Relaxed point defects in InSrLaO4 (Pmc21)

Each is one defect in a periodic cell, named by the atoms that it adds and removes. Nearby atoms may have rearranged, and its site needn't be the most stable one. Unless it was free, the lattice is the bulk crystal's, which may come from another functional.

In in place of one O atom (In13La12O47Sr12, charge +3), loosely relaxed in r2SCAN:
84
Lattice="0 6.0455 -10.0393 0 6.0455 10.0393 10.4834 6.0455 0" pbc="T T T"
La 1.751 8.007 -8.287
O 7.031 9.684 -8.071
O 0.043 6.914 -7.038
O 3.457 6.914 -7.038
Sr 8.744 11.044 -6.845
Sr 1.75 5.1 -6.72
O 8.745 8.932 -5.514
O 5.21 8.96 -5.537
O 1.75 8.928 -5.352
In 6.985 7.551 -5.056
In 3.502 7.571 -4.988
In 10.481 13.616 -4.988
O 5.25 6.164 -4.579
O 5.234 12.192 -4.553
O 8.732 12.209 -4.577
O 1.75 6.149 -4.449
La 8.679 10.154 -3.395
La 5.21 10.133 -3.315
La 1.747 4.089 -3.227
O 6.971 8.453 -3.128
La 1.752 10.119 -3.051
O 3.521 8.426 -3.025
O 10.438 8.504 -3.017
O 10.463 14.475 -3.025
O 3.573 5.288 -2.032
O 3.507 11.324 -1.989
O 6.972 11.258 -2.031
O 10.413 11.337 -2.023
Sr 1.75 7.128 -1.872
Sr 8.713 7.064 -1.858
Sr 5.27 13.109 -1.86
Sr 5.301 7.129 -1.803
Sr 8.68 13.177 -1.807
O 1.766 3.366 -0.509
O 8.455 9.007 -0.418
O 1.749 9.2 -0.415
O 5.149 9.174 -0.385
O 8.833 15.221 -0.385
In 4.055 4.32 -0.267
In 9.922 10.382 -0.257
In 7.185 4.541 0.01
In 0.034 10.619 0.033
In 3.464 10.618 0.033
In 6.795 10.584 0.009
O 5.376 5.882 0.469
O 8.796 5.967 0.532
O 8.601 11.938 0.471
O 5.186 12.01 0.535
O 1.749 12.059 0.491
In 1.755 5.182 0.814
O 0.137 3.874 1.77
O 3.364 3.873 1.775
La 5.213 8.003 1.763
La 8.694 7.979 1.827
La 5.289 14.025 1.831
La 8.776 14.055 1.768
La 1.748 8.23 2.006
O 6.953 9.684 1.966
O 0.012 9.781 2.027
O 3.489 9.778 2.026
O 0.073 6.801 3.034
O 3.426 6.8 3.033
O 6.978 6.831 2.964
O 7.005 12.879 2.965
Sr 5.244 5.006 3.16
Sr 5.24 11.045 3.191
Sr 8.736 11.056 3.161
Sr 1.748 5.013 3.701
O 5.236 8.929 4.518
O 8.774 8.96 4.5
O 1.751 8.957 4.579
In 6.997 7.55 4.983
In 3.526 7.571 5.068
In 10.457 13.619 5.067
O 8.748 12.192 5.486
O 1.75 6.233 5.726
La 5.309 10.154 6.635
La 8.768 10.134 6.724
O 7.01 8.452 6.909
O 3.547 8.507 7.021
O 7.009 11.259 8.007
O 10.477 11.323 8.049
Sr 1.751 7.139 8.221
O 5.533 9.002 9.624

In in place of one O atom (In13La12O47Sr12, charge +5), loosely relaxed in r2SCAN:
84
Lattice="0 6.0455 -10.0393 0 6.0455 10.0393 10.4834 6.0455 0" pbc="T T T"
O 7.037 9.643 -8.156
La 1.728 7.906 -8.022
O 10.441 12.829 -7.056
O 3.509 6.763 -7.03
Sr 8.78 10.993 -6.842
O 1.674 8.765 -5.62
O 5.168 8.932 -5.609
O 8.821 8.847 -5.545
Sr 3.229 10.47 -5.53
In 7.009 7.536 -5.081
In 3.523 7.35 -4.975
In 10.399 13.56 -5.034
O 5.136 12.071 -4.679
O 8.691 12.135 -4.564
O 1.74 6.076 -4.545
O 5.264 6.091 -4.539
La 1.735 4.032 -3.43
La 8.732 10.079 -3.354
O 3.482 8.457 -3.162
La 5.314 10.122 -3.157
O 0.042 2.375 -3.071
O 6.981 8.41 -3.138
O 10.433 14.413 -3.082
La 1.617 9.994 -2.946
O 0.007 5.193 -2.092
O 3.466 5.207 -2.025
O 3.507 11.285 -2.039
O 6.988 11.297 -2.034
Sr 1.726 6.994 -1.899
Sr 5.262 7.091 -1.861
Sr 8.706 7.082 -1.857
Sr 8.669 13.158 -1.877
Sr 5.211 13.168 -1.783
O 1.734 9.225 -0.536
O 5.199 9.197 -0.466
O 8.678 9.166 -0.482
O 8.764 15.205 -0.451
In 7.083 4.484 -0.075
In 10.137 10.69 -0.134
In 3.741 4.712 -0.01
In 6.897 10.599 -0.017
In 3.491 10.672 0.006
In 10.431 16.69 0.011
O 1.713 5.838 0.302
O 8.714 5.94 0.478
O 5.336 6.013 0.506
O 5.219 12.012 0.513
O 8.621 12.03 0.458
O 1.733 12.077 0.463
O 0.126 3.724 1.729
La 8.717 7.957 1.706
La 5.238 8.085 1.735
La 1.755 8.171 1.666
La 8.74 14.035 1.742
La 5.248 14.011 1.804
O 3.255 3.822 1.927
O 0.03 9.697 1.934
O 3.473 9.714 1.939
O 6.985 9.67 1.91
In 1.559 5.211 2.295
O 3.252 6.534 2.944
O 0.122 6.661 2.893
O 7.029 6.868 2.932
Sr 5.508 5.072 2.953
O 6.993 12.851 2.955
Sr 1.741 11 3.225
Sr 5.271 11.008 3.206
Sr 8.749 10.979 3.208
O 1.733 8.85 4.456
O 5.154 8.836 4.46
O 8.696 8.908 4.535
In 0.038 7.408 5.001
In 3.447 7.534 4.97
In 6.952 7.504 4.976
O 8.746 12.15 5.455
O 1.758 6.082 5.625
La 5.213 10.087 6.726
La 8.688 10.119 6.703
O 6.917 8.41 6.916
O 3.44 8.43 6.98
O 6.946 11.257 7.979
O 10.408 11.303 8.025
Sr 1.737 6.991 8.099
O 5.175 9.194 9.677

In in place of one O atom (In13La12O47Sr12, charge -1), relaxed in r2SCAN:
84
Lattice="0 6.0455 -10.0393 0 6.0455 10.0393 10.4834 6.0455 0" pbc="T T T"
La 1.827 8.102 -8.134
O 6.891 9.721 -8.018
O 0 6.705 -7.124
O 3.636 6.819 -6.993
Sr 8.585 11.031 -6.706
O 2.037 9.036 -5.638
O 8.747 8.939 -5.44
O 5.337 8.956 -5.381
In 3.614 7.513 -5.014
In 7.012 7.55 -5.037
In 0.001 7.48 -4.822
O 1.904 6.057 -4.508
O 5.336 6.107 -4.492
O 8.579 12.102 -4.508
O 5.146 12.151 -4.492
La 1.896 10.162 -3.573
La 1.732 3.998 -3.221
La 8.751 10.042 -3.224
La 5.28 10.086 -3.214
O 3.534 8.382 -3.089
O 0.001 2.276 -3.047
O 7.059 8.357 -3.026
O -0.001 5.255 -2.055
O 3.476 11.26 -2.067
O 6.994 11.26 -2.05
O 3.49 5.215 -2.047
Sr 1.866 7.015 -1.813
Sr 5.279 7.068 -1.837
Sr 5.205 13.113 -1.837
Sr 8.617 13.06 -1.816
Sr 8.752 6.998 -1.733
In 10.482 15.457 -0.989
O 5.352 9.184 -0.516
O 1.712 3.139 -0.446
O 2.263 8.979 -0.365
O 8.771 9.184 -0.448
O 8.222 15.025 -0.368
In -0.001 4.531 -0.013
In 3.444 4.51 -0.023
In 6.839 4.543 0.013
In 3.644 10.59 0.014
In 7.04 10.556 -0.026
O 5.114 5.928 0.42
O 5.37 11.974 0.42
O 1.735 5.922 0.505
O 8.747 11.967 0.503
O 8.232 6.161 0.626
O 2.251 12.207 0.627
In 0 11.517 0.758
La 5.223 7.957 1.675
La 1.768 8.085 1.745
La 5.261 14.002 1.675
La 8.714 14.129 1.743
O 3.543 3.667 1.936
La 8.656 8.101 1.905
O 6.939 9.713 1.933
O 0 3.671 1.981
O 3.594 9.723 2.022
O 0 9.819 2.09
O 6.847 6.818 3.047
O -0.001 6.881 2.956
O 3.494 6.864 2.959
O 6.989 12.909 2.958
Sr 1.75 5.091 3.061
Sr 8.733 11.136 3.06
Sr 5.163 4.952 3.264
Sr 1.899 11.033 3.334
Sr 5.32 10.997 3.265
O 8.445 9.036 4.401
O 1.737 8.941 4.6
O 5.148 8.955 4.66
In 0 7.547 4.988
In 6.869 7.512 5.026
In 3.471 7.552 5.004
O 1.768 6.146 5.371
O 8.715 12.191 5.369
La 8.588 10.162 6.464
La 5.202 10.087 6.826
O 3.424 8.359 7.015
O 6.948 8.383 6.952
O 0 5.038 7.526
O 7.008 11.259 7.97
Sr 1.731 6.999 8.308
O 5.131 9.182 9.525

In in place of one O atom (In13La12O47Sr12, charge -3), loosely relaxed in r2SCAN:
84
Lattice="0 6.0455 -10.0393 0 6.0455 10.0393 10.4834 6.0455 0" pbc="T T T"
In 0.001 5.684 -9.153
La 1.833 8.108 -8.151
O 6.914 9.771 -7.976
O 3.626 6.86 -6.955
Sr 8.588 11.033 -6.633
O 2.008 9.068 -5.549
O 5.346 8.988 -5.381
O 8.743 8.967 -5.364
In 10.478 13.546 -5.241
In 3.616 7.538 -4.967
In 7.027 7.573 -4.987
O 5.359 6.142 -4.487
O 5.125 12.188 -4.486
O 2.053 6.018 -4.413
O 8.434 12.067 -4.415
La 1.824 10.135 -3.458
O -0.001 8.404 -3.303
La 5.283 10.15 -3.203
La 1.749 4.025 -3.145
O 3.578 8.426 -3.054
La 8.736 10.071 -3.146
O 0 2.308 -2.997
O 7.035 8.387 -2.975
O 6.963 5.249 -2.045
O 0 5.26 -2.013
O 3.497 5.276 -1.986
O 3.521 11.295 -2.045
O 6.989 11.321 -1.987
Sr 1.775 7.089 -1.854
Sr 8.71 13.135 -1.853
Sr 8.748 7.008 -1.706
Sr 5.255 7.129 -1.746
Sr 5.229 13.175 -1.746
In -0.001 9.561 -0.656
O 1.707 3.178 -0.412
O 2.394 8.94 -0.382
O 5.391 9.229 -0.435
O 8.776 9.222 -0.412
O 8.091 14.986 -0.382
In 0.001 4.57 0.042
In 3.423 4.572 0.027
In 6.812 4.582 0.038
In 3.672 10.629 0.038
In 7.061 10.616 0.026
O 5.068 5.97 0.51
O 5.418 12.016 0.508
O 1.72 5.934 0.553
O 8.046 6.294 0.567
O 8.764 11.978 0.553
O 2.441 12.343 0.566
La 5.208 8.003 1.73
La 1.741 8.113 1.717
La 5.275 14.047 1.729
La 8.743 14.158 1.718
La 8.65 8.108 1.887
O 0 3.681 2.036
O 3.524 3.699 1.989
O 6.959 9.744 1.989
O 3.569 9.772 2.064
O 0 9.865 2.234
O 0 6.901 3
O 3.461 6.896 2.995
O 7.024 12.941 2.994
Sr 1.739 5.108 3.14
O 6.857 6.859 3.083
Sr 8.745 11.152 3.138
Sr 5.163 5 3.28
Sr 5.32 11.046 3.28
Sr 1.895 11.033 3.408
O 8.479 9.066 4.49
O 1.74 8.967 4.677
O 5.139 8.989 4.659
In 0 7.568 5.039
In 6.867 7.538 5.071
In 3.457 7.574 5.052
O 1.755 6.165 5.437
O 8.729 12.21 5.436
La 8.66 10.135 6.582
La 5.2 10.15 6.837
O 6.907 8.426 6.984
O 3.449 8.387 7.065
O 0 5.101 7.625
Sr 1.736 7.008 8.335
O 5.092 9.229 9.606

In in place of one O atom (In13La12O47Sr12, charge +2, atomic moments summing to 0.6 μB), loosely relaxed in r2SCAN:
84
Lattice="0 6.0455 -10.0393 0 6.0455 10.0393 10.4834 6.0455 0" pbc="T T T"
La 1.816 7.985 -8.355
O 7.009 9.74 -8.046
O 3.501 6.829 -7.029
O 10.482 13.067 -6.912
Sr 5.246 11.009 -6.791
Sr 8.744 11.099 -6.749
O 2.13 9.125 -5.534
O 5.315 8.94 -5.413
O 8.744 8.947 -5.436
In 3.593 7.537 -5.005
In 7 7.552 -4.991
O 5.269 6.128 -4.496
O 5.21 12.172 -4.498
O 1.874 5.994 -4.445
O 8.606 12.041 -4.446
In 10.482 12.898 -3.931
La 1.814 10.165 -3.307
La 1.781 3.984 -3.162
La 8.699 10.031 -3.164
La 5.233 10.109 -3.243
O 3.489 8.4 -3.038
O 6.998 8.406 -2.999
O 10.481 8.405 -3.013
O 10.482 11.519 -2.083
O 3.534 5.231 -1.964
O 3.455 11.284 -2.019
O 6.947 11.278 -1.965
Sr 8.768 7.048 -1.803
Sr 5.293 7.077 -1.804
Sr 5.187 13.122 -1.803
Sr 1.971 7.093 -1.559
Sr 8.511 13.139 -1.559
O 1.675 3.188 -0.451
O 8.805 9.234 -0.452
O 1.717 9.188 -0.389
O 5.192 9.167 -0.439
O 8.762 15.233 -0.387
In 3.558 4.522 0.021
In 6.998 4.535 0.02
In 3.483 10.581 0.019
In 6.924 10.568 0.02
In 10.481 16.623 0.014
In -0.001 4.596 0.05
O 5.268 5.95 0.495
O 8.756 5.965 0.482
O 1.724 12.011 0.481
O 5.213 11.995 0.495
O 1.734 5.926 0.588
O 8.749 11.971 0.588
La 8.663 7.985 1.683
La 5.205 7.99 1.766
La 5.276 14.035 1.768
O 3.52 3.634 1.924
La 1.727 8.102 1.865
O 6.959 9.681 1.924
La 8.753 14.148 1.866
O 3.47 9.741 1.993
O 10.482 15.839 2.021
O 10.482 9.667 2.128
O 6.978 6.829 3.01
O -0.001 6.872 3.029
O 3.515 6.87 3.009
O 6.964 12.915 3.008
Sr 1.838 5.117 3.136
Sr 8.642 11.163 3.135
Sr 5.233 11.01 3.25
Sr 1.736 11.098 3.291
In 10.482 8.833 4.254
O 8.351 9.124 4.505
O 1.737 8.947 4.606
O 5.165 8.94 4.628
In 6.886 7.536 5.035
In 3.48 7.553 5.049
In 10.482 13.593 5.05
O 1.772 6.167 5.548
O 8.707 12.213 5.547
La 8.667 10.166 6.729
La 5.247 10.109 6.798
O 3.482 8.406 7.042
O 6.991 8.4 7.002
O 10.481 11.178 7.98
O 7.026 11.284 8.021
Sr 1.712 7.048 8.236
O 5.289 9.166 9.6

In in place of one O atom (In13La12O47Sr12, charge +4, atomic moments summing to 0.5 μB), loosely relaxed in r2SCAN:
84
Lattice="0 6.0455 -10.0393 0 6.0455 10.0393 10.4834 6.0455 0" pbc="T T T"
O 7.044 9.633 -8.154
La 1.731 7.937 -8.063
O 10.449 12.837 -7.065
O 3.499 6.768 -7.042
Sr 8.771 10.987 -6.856
O 1.688 8.751 -5.591
O 5.171 8.931 -5.603
O 8.802 8.849 -5.546
Sr 3.229 10.464 -5.522
In 7.002 7.539 -5.086
In 3.504 7.356 -4.98
In 10.412 13.562 -5.034
O 5.145 12.064 -4.689
O 5.264 6.099 -4.565
O 8.689 12.14 -4.585
O 1.735 6.067 -4.536
La 1.736 4.03 -3.39
La 8.743 10.083 -3.37
O 3.482 8.464 -3.158
La 5.3 10.118 -3.153
O 0.02 2.368 -3.085
O 6.971 8.412 -3.136
O 10.439 14.427 -3.08
La 1.628 10.027 -2.934
O 3.492 5.237 -2.074
O 10.468 11.268 -2.12
O 3.509 11.307 -2.027
O 6.988 11.293 -2.038
Sr 1.729 7.007 -1.887
Sr 8.699 7.083 -1.865
Sr 8.689 13.137 -1.869
Sr 5.245 7.076 -1.847
Sr 5.222 13.168 -1.796
O 1.734 9.24 -0.534
O 5.209 9.201 -0.466
O 8.676 9.151 -0.479
O 8.757 15.208 -0.46
In 10.243 10.591 -0.161
In 7.049 4.481 -0.075
In 3.639 4.584 -0.066
In 6.944 10.595 -0.016
In 3.5 10.675 0.007
In 10.424 16.693 0.018
O 1.704 5.941 0.354
O 8.702 11.975 0.447
O 8.696 5.94 0.476
O 5.25 5.951 0.487
O 1.732 12.046 0.488
O 5.242 12.01 0.512
La 8.718 7.967 1.713
La 5.222 8.052 1.707
La 1.753 8.181 1.672
La 8.75 14.007 1.715
O 0.105 3.757 1.834
La 5.239 14.02 1.811
O 0.015 9.697 1.936
O 3.485 9.716 1.939
O 6.976 9.662 1.913
O 3.254 3.851 2.013
In 1.558 5.235 2.298
Sr 5.484 5.062 2.924
O 0.126 6.677 2.914
O 7.018 6.862 2.917
O 6.995 12.85 2.941
O 3.252 6.567 2.962
Sr 1.738 11.014 3.236
Sr 5.267 11.007 3.188
Sr 8.749 10.98 3.208
O 5.167 8.837 4.449
O 1.731 8.867 4.474
O 8.696 8.906 4.533
In 0.039 7.417 5.004
In 3.444 7.54 4.971
In 6.952 7.503 4.969
O 8.737 12.15 5.454
O 1.759 6.083 5.624
La 5.219 10.089 6.699
La 8.693 10.112 6.704
O 6.929 8.406 6.914
O 3.468 8.426 6.963
O 6.948 11.257 7.971
O 10.408 11.32 8.038
Sr 1.739 7.041 8.15
O 5.215 9.168 9.673

In in place of one O atom (In13La12O47Sr12, charge -2, atomic moments summing to 0.6 μB), loosely relaxed in r2SCAN:
84
Lattice="0 6.0455 -10.0393 0 6.0455 10.0393 10.4834 6.0455 0" pbc="T T T"
La 1.789 8.054 -8.151
O 6.881 9.714 -8.012
O 3.634 6.807 -6.983
O -0.001 6.785 -6.877
Sr 8.61 11.044 -6.704
O 2.069 9.065 -5.611
O 5.341 8.95 -5.391
O 8.748 8.941 -5.442
In 3.616 7.511 -5.012
In 7.017 7.547 -5.045
In 0 7.492 -4.801
O 1.948 6.041 -4.482
O 5.35 6.103 -4.503
O 5.131 12.147 -4.505
O 8.534 12.086 -4.482
La 1.895 10.159 -3.561
La 1.737 3.998 -3.217
La 8.746 10.041 -3.22
La 5.284 10.087 -3.225
O 0.001 2.277 -3.053
O 3.551 8.378 -3.086
O 7.054 8.352 -3.032
O -0.001 5.256 -2.065
O 3.492 11.253 -2.078
O 3.498 5.216 -2.046
O 6.985 11.261 -2.049
Sr 1.862 7.015 -1.823
Sr 5.277 7.066 -1.826
Sr 5.207 13.111 -1.826
Sr 8.621 13.06 -1.825
Sr 8.746 7.003 -1.728
In 0 9.416 -0.942
O 1.717 3.162 -0.474
O 5.371 9.178 -0.513
O 8.767 9.205 -0.475
O 2.327 8.931 -0.373
O 8.162 14.978 -0.375
In 0 4.531 -0.017
In 3.427 4.511 -0.02
In 6.813 4.525 0.006
In 3.671 10.573 0.007
In 7.057 10.555 -0.024
O 5.078 5.918 0.429
O 5.408 11.964 0.429
O 1.72 5.927 0.502
O 8.761 11.972 0.5
O 8.108 6.167 0.593
O 2.377 12.214 0.594
In 10.482 17.673 0.647
La 5.24 7.946 1.674
La 1.766 8.109 1.736
La 5.243 13.99 1.675
La 8.718 14.151 1.735
O 3.515 3.646 1.93
La 8.693 8.054 1.887
O 6.967 9.692 1.928
O 0 3.676 1.976
O 3.602 9.717 2.028
O 0 9.882 2.095
O 6.995 12.907 2.95
O 0 6.889 2.953
O 3.488 6.863 2.951
Sr 1.749 5.084 3.054
O 6.849 6.806 3.055
Sr 8.733 11.128 3.053
Sr 5.156 4.942 3.255
Sr 1.873 11.045 3.335
Sr 5.328 10.987 3.257
O 8.413 9.064 4.428
O 1.736 8.943 4.599
O 5.141 8.949 4.649
In 0 7.544 4.986
In 3.465 7.548 4.996
In 6.866 7.51 5.027
O 1.765 6.147 5.368
O 8.718 12.192 5.366
La 8.59 10.159 6.477
La 5.198 10.088 6.815
O 3.429 8.354 7.009
O 6.931 8.378 6.953
O 0 5.047 7.518
O 6.992 11.251 7.96
Sr 1.738 7.004 8.313
O 5.112 9.177 9.528

In in place of one Sr atom (In13La12O48Sr11, charge +1), loosely relaxed in r2SCAN:
84
Lattice="0 6.0455 -10.0393 0 6.0455 10.0393 10.4834 6.0455 0" pbc="T T T"
La 5.228 8.021 -8.241
La 1.747 8.059 -8.209
O 6.989 9.686 -8.075
O -0.001 6.855 -7.034
O 3.492 6.855 -7.03
Sr 8.731 11.032 -6.838
O 1.748 9.097 -5.576
O 5.261 8.937 -5.463
O 8.772 8.908 -5.495
In 7 7.542 -5.02
In 3.519 7.563 -5.023
In 10.461 13.608 -5.028
O 5.251 6.122 -4.53
O 1.747 6.199 -4.548
O 5.239 12.175 -4.524
O 8.727 12.171 -4.528
La 1.754 4.088 -3.27
La 1.751 10.147 -3.27
La 8.747 10.122 -3.268
La 5.255 10.137 -3.234
O 0.029 2.361 -3.07
O 7.006 8.435 -3.058
O 0.013 8.452 -3.09
O 3.483 8.453 -3.088
O 0.003 5.247 -2.027
O 3.491 5.249 -2.025
O 6.973 5.254 -2.003
O 3.484 11.326 -2.022
O 7.005 11.302 -2.004
Sr 1.749 7.111 -1.839
Sr 5.237 7.097 -1.814
Sr 8.743 7.109 -1.781
Sr 8.738 13.143 -1.812
Sr 5.237 13.156 -1.779
O 1.746 9.201 -0.458
O 1.745 3.155 -0.378
O 5.249 9.189 -0.429
O 8.799 9.19 -0.359
O 8.729 15.235 -0.43
In 6.976 4.547 0.019
In 0.026 4.581 0.03
In 3.466 4.581 0.03
In 0.005 10.588 0.006
In 3.489 10.588 0.005
In 6.999 10.595 0.017
O 1.746 5.995 0.444
O 5.226 5.967 0.502
O 8.732 5.965 0.522
O 1.748 11.994 0.539
O 5.243 12.012 0.523
O 8.751 12.012 0.502
La 1.75 7.992 1.738
La 5.235 8 1.769
La 8.746 8.022 1.797
La 8.737 14.044 1.766
O 3.497 9.675 1.967
O 6.987 9.688 1.962
O 10.478 15.717 1.967
O 0.15 3.839 2.086
O 3.34 3.84 2.087
O 0.135 6.669 3.013
O 3.359 6.67 3.014
O 6.99 6.837 2.984
O 6.985 12.883 2.984
Sr 5.229 4.989 3.241
Sr 1.746 11.035 3.186
Sr 5.243 11.032 3.199
Sr 8.746 11.035 3.241
In 1.746 5.005 3.257
O 5.205 8.911 4.546
O 1.746 8.925 4.578
O 8.717 8.938 4.579
In 0.011 7.524 5.002
In 3.482 7.524 5.003
In 6.975 7.543 5.019
O 1.748 6.013 5.295
O 8.737 12.175 5.515
La 5.22 10.123 6.773
La 8.728 10.141 6.806
O 3.467 8.403 6.971
O 6.971 8.44 6.981
O 0.014 5.28 8.018
Sr 1.748 7.129 8.325
O 5.175 9.19 9.684

In in place of one Sr atom (In13La12O48Sr11, charge -1), loosely relaxed in r2SCAN:
84
Lattice="0 6.0455 -10.0393 0 6.0455 10.0393 10.4834 6.0455 0" pbc="T T T"
La 1.747 7.993 -8.284
O 6.96 9.73 -8.08
O 3.514 6.806 -7.053
O 10.461 12.853 -7.055
Sr 8.714 11.029 -6.82
O 1.748 8.825 -5.488
O 5.243 8.946 -5.458
O 8.716 8.98 -5.417
In 3.508 7.516 -5.027
In 6.998 7.556 -5.025
In 10.47 13.562 -5.029
O 1.747 6.096 -4.547
O 5.247 6.14 -4.523
O 5.238 12.188 -4.509
O 8.73 12.188 -4.521
La 1.751 4.089 -3.262
La 5.244 10.124 -3.252
La 1.746 10.174 -3.33
La 8.724 10.131 -3.242
O 0.01 8.447 -3.081
O 3.485 8.449 -3.081
O 6.981 8.423 -3.053
O 10.465 8.463 -3.039
O 0 5.276 -2.042
O 3.493 5.277 -2.037
O 6.991 5.276 -2.025
O 3.484 11.293 -2.022
O 6.986 11.322 -2.023
Sr 1.747 7.13 -1.823
Sr 5.233 7.101 -1.824
Sr 8.741 7.094 -1.813
Sr 5.239 13.14 -1.812
Sr 8.742 13.147 -1.824
O 5.257 9.201 -0.474
O 8.729 9.196 -0.459
O 8.721 15.246 -0.475
O 1.746 3.15 -0.449
O 1.747 9.161 -0.407
In 0.015 4.548 -0.019
In 3.479 4.548 -0.017
In 6.976 4.558 -0.005
In 0.016 10.561 -0.004
In 3.478 10.561 -0.006
In 6.999 10.605 -0.003
O 1.747 5.972 0.402
O 5.225 5.965 0.472
O 8.726 5.958 0.48
O 1.747 11.995 0.488
O 5.251 12.007 0.48
O 8.754 12.009 0.471
La 5.262 8.035 1.739
La 8.72 14.077 1.736
La 8.725 7.997 1.758
La 5.25 14.042 1.762
O 3.499 3.609 1.915
La 1.747 7.873 1.85
O 3.509 9.704 1.947
O 10.478 9.654 1.913
O 10.467 15.75 1.948
O 7.02 9.731 1.961
O 6.98 6.825 3.004
O 3.617 6.966 3.002
O 6.999 12.873 3.001
O 10.361 13.014 3.004
Sr 5.154 5.007 3.212
Sr 1.745 11.007 3.165
Sr 5.265 11.031 3.213
Sr 8.825 11.055 3.21
In 1.748 4.79 3.308
O 8.734 8.947 4.581
O 1.747 8.96 4.574
O 5.264 8.982 4.621
In 0.004 7.56 5.043
In 3.491 7.56 5.041
In 6.979 7.556 5.016
O 8.738 12.187 5.531
O 1.749 6.3 5.727
La 5.244 10.132 6.8
La 8.738 10.124 6.789
O 6.995 8.427 6.986
O 3.513 8.46 7
O 0.011 5.247 8.02
Sr 1.746 7.108 8.234
O 5.248 9.196 9.582

In in place of one La atom (In13La11O48Sr12, charge -2), loosely relaxed in r2SCAN:
84
Lattice="0 6.0455 -10.0393 0 6.0455 10.0393 10.4834 6.0455 0" pbc="T T T"
La 1.749 8.01 -8.221
La 5.238 8.008 -8.248
O 6.987 9.699 -8.063
O 3.553 6.771 -7.058
O 10.423 12.818 -7.059
Sr 8.718 11.026 -6.815
O 1.747 8.666 -5.808
O 5.243 8.934 -5.489
O 8.726 8.942 -5.45
In 0.013 7.534 -5.034
In 3.48 7.532 -5.032
In 6.978 7.541 -4.999
O 1.746 6.097 -4.512
O 5.276 6.096 -4.54
O 8.7 12.142 -4.539
O 5.241 12.189 -4.509
In 1.746 10.348 -3.348
La 1.751 4.112 -3.198
La 5.092 10.104 -3.236
La 8.69 10.136 -3.234
O 3.619 8.28 -3.058
O 6.959 8.44 -3.051
O 10.357 14.323 -3.058
O 10.451 8.475 -3.028
O 3.516 5.272 -1.994
O 6.943 11.287 -2.003
O 10.461 11.314 -1.994
Sr 1.747 7.259 -1.872
O 3.508 11.37 -1.926
Sr 5.274 7.074 -1.775
Sr 8.729 7.102 -1.796
Sr 5.249 13.146 -1.794
Sr 8.701 13.119 -1.772
O 1.746 3.157 -0.428
O 5.228 9.165 -0.401
O 8.721 9.188 -0.417
O 8.747 15.212 -0.403
O 1.747 9.15 -0.28
In 7.003 4.533 0.012
In 0.011 4.558 0.02
In 3.482 4.559 0.018
In 0.022 10.578 0.036
In 3.47 10.578 0.037
In 6.972 10.577 0.015
O 1.746 5.97 0.493
O 5.253 5.95 0.527
O 8.706 5.955 0.524
O 1.747 11.985 0.543
O 5.271 12.001 0.523
O 8.725 11.992 0.527
La 1.75 7.974 1.805
La 5.237 8.005 1.795
La 8.738 8.009 1.793
La 8.739 14.048 1.789
O 3.5 3.684 1.976
O 3.515 9.696 2.003
O 6.99 9.699 1.978
O 10.479 9.728 1.978
O 10.462 15.74 2.001
O 3.502 6.814 3.023
O 6.98 6.827 3.013
O 6.997 12.874 3.012
O 10.476 12.861 3.023
Sr 5.242 4.995 3.234
Sr 1.746 11.043 3.215
Sr 5.259 11.026 3.223
Sr 8.735 11.04 3.233
Sr 1.748 4.938 3.378
O 5.254 8.945 4.593
O 8.733 8.935 4.552
O 1.749 9.028 4.599
In 6.997 7.539 5.041
In 3.499 7.594 5.041
In 10.481 13.639 5.043
O 1.748 6.359 5.528
O 8.736 12.19 5.528
La 5.285 10.139 6.809
La 8.889 10.108 6.802
O 7.018 8.442 6.988
O 3.528 8.474 7.011
O 7.036 11.29 8.034
O 10.467 11.372 8.115
Sr 1.747 7.078 8.232
O 5.255 9.189 9.622

In in place of one La atom (In13La11O48Sr12, charge -1, atomic moments summing to 0.7 μB), loosely relaxed in r2SCAN:
84
Lattice="0 6.0455 -10.0393 0 6.0455 10.0393 10.4834 6.0455 0" pbc="T T T"
La 1.749 7.995 -8.315
La 5.234 8.003 -8.267
O 6.991 9.708 -8.066
O 0.008 6.837 -7.033
O 3.485 6.835 -7.034
Sr 8.744 11.042 -6.797
O 1.747 8.952 -5.407
O 5.232 8.95 -5.445
O 8.724 8.952 -5.435
In 0.03 7.564 -4.999
In 3.462 7.562 -5.001
In 6.972 7.557 -4.996
O 1.745 6.109 -4.523
O 5.219 6.15 -4.499
O 5.263 12.191 -4.506
O 8.757 12.199 -4.497
In 1.745 10.124 -3.353
La 5.154 10.138 -3.259
La 1.753 4.083 -3.205
La 8.705 10.133 -3.23
O 6.965 8.439 -3.034
O 10.467 8.442 -3.037
O 0.095 8.482 -3.046
O 3.397 8.482 -3.05
O 3.5 5.276 -2.001
O 7.01 5.272 -2.013
O 3.407 11.242 -2.035
O 6.968 11.318 -2.013
O 10.478 11.319 -2.005
Sr 5.229 7.11 -1.802
Sr 8.747 7.091 -1.798
Sr 1.747 7.167 -1.781
Sr 5.233 13.138 -1.795
Sr 8.747 13.155 -1.797
O 1.748 3.137 -0.452
O 5.231 9.18 -0.423
O 8.73 9.189 -0.431
O 8.745 15.226 -0.423
O 1.746 9.121 -0.281
In 7 4.544 0.004
In 0.006 4.551 0.015
In 3.49 4.551 0.017
In 0.029 10.552 0.003
In 3.463 10.552 0
In 6.976 10.589 0.003
O 1.748 5.94 0.528
O 5.251 5.963 0.503
O 8.75 5.956 0.492
O 1.747 11.986 0.5
O 5.225 12 0.49
O 8.729 12.004 0.503
La 1.747 7.981 1.833
La 5.239 8.012 1.784
La 8.74 8.005 1.773
La 8.736 14.055 1.781
O 0.004 3.652 1.973
O 3.491 3.651 1.974
O 3.513 9.706 1.998
O 6.987 9.709 1.972
O 10.462 15.75 2
O 3.513 6.807 3.027
O 6.998 6.832 3.015
O 6.979 12.877 3.015
O 10.464 12.853 3.029
Sr 5.246 4.992 3.227
Sr 1.746 11.033 3.231
Sr 5.232 11.043 3.238
Sr 8.731 11.038 3.225
Sr 1.748 4.959 3.302
O 1.748 8.922 4.598
O 5.256 8.956 4.606
O 8.744 8.951 4.595
In 3.505 7.536 5.049
In 7.003 7.557 5.043
In 10.475 13.582 5.051
O 8.714 12.191 5.531
O 1.748 6.113 5.572
La 5.266 10.133 6.813
La 8.83 10.141 6.781
O 3.512 8.439 7.002
O 7.014 8.442 7.005
O 0.087 5.199 8.008
Sr 1.747 7.013 8.175
O 5.248 9.19 9.609
